Relaxed crystal structures

Na2Ca2TeO6 (C2/m), relaxed in r2SCAN:
{"group": "C2/m", "cell": {"a": 5.836, "b": 9.802, "c": 5.814, "beta": 106.81}, "sites": [["Na", "4g", 0, 0.1551, 0], ["Ca", "4h", 0, 0.3374, 0.5], ["Te", "2c", 0, 0, 0.5], ["O", "4i", 0.215, 0, 0.3005], ["O", "8j", 0.1938, 0.1449, 0.6947]]}

Na6TeO6 (P21/c), relaxed in r2SCAN:
{"group": "P2_1/n", "cell": {"a": 5.846, "b": 5.89, "c": 10.023, "beta": 103.04}, "sites": [["Te", "2a", 0, 0, 0], ["O", "4e", 0.2053, 0.266, 0.0131], ["O", "4e", 0.1998, 0.8611, 0.1572], ["O", "4e", 0.1914, 0.8591, 0.8766], ["Na", "4e", 0.5211, 0.3707, 0.1869], ["Na", "4e", 0.5281, 0.8416, 0.0944], ["Na", "4e", 0.4582, -0.0105, 0.356]]}

Na6OTe2 (P-3m1), relaxed in r2SCAN:
{"group": "P-3m1", "cell": {"a": 6.813, "c": 5.204}, "sites": [["Na", "6i", 0.1665, 0.8335, 0.2185], ["O", "1a", 0, 0, 0], ["Te", "2d", "1/3", "2/3", 0.7217]]}

Na6OTe2 (Fm-3m), relaxed in r2SCAN:
{"group": "Fm-3m", "cell": {"a": 9.626}, "sites": [["O", "4a", 0, 0, 0], ["Te", "8c", 0.25, 0.25, 0.25], ["Na", "24e", 0.227, 0, 0]]}

Na2O (Fm-3m), relaxed in HSEsol:
{"group": "Fm-3m", "cell": {"a": 5.46}, "sites": [["Na", "8c", 0.25, 0.25, 0.25], ["O", "4a", 0, 0, 0]]}

CaTe3O8 (P42/m), relaxed in r2SCAN:
{"group": "P4_2/m", "cell": {"a": 6.774, "c": 6.722}, "sites": [["Ca", "2e", 0, 0, 0.25], ["Te", "2c", 0, 0.5, 0], ["Te", "4j", 0.4356, 0.2196, 0], ["O", "4j", 0.1063, 0.2342, 0], ["O", "4j", 0.3209, 0.9522, 0], ["O", "8k", 0.1919, 0.5822, 0.1942]]}

SrTe3O8 (P42/m), relaxed in r2SCAN:
{"group": "P4_2/m", "cell": {"a": 6.87, "c": 6.776}, "sites": [["Sr", "2e", 0, 0, 0.25], ["Te", "2c", 0, 0.5, 0], ["Te", "4j", 0.4359, 0.2169, 0], ["O", "4j", 0.119, 0.2453, 0], ["O", "4j", 0.3231, 0.9541, 0], ["O", "8k", 0.1852, 0.59, 0.1947]]}
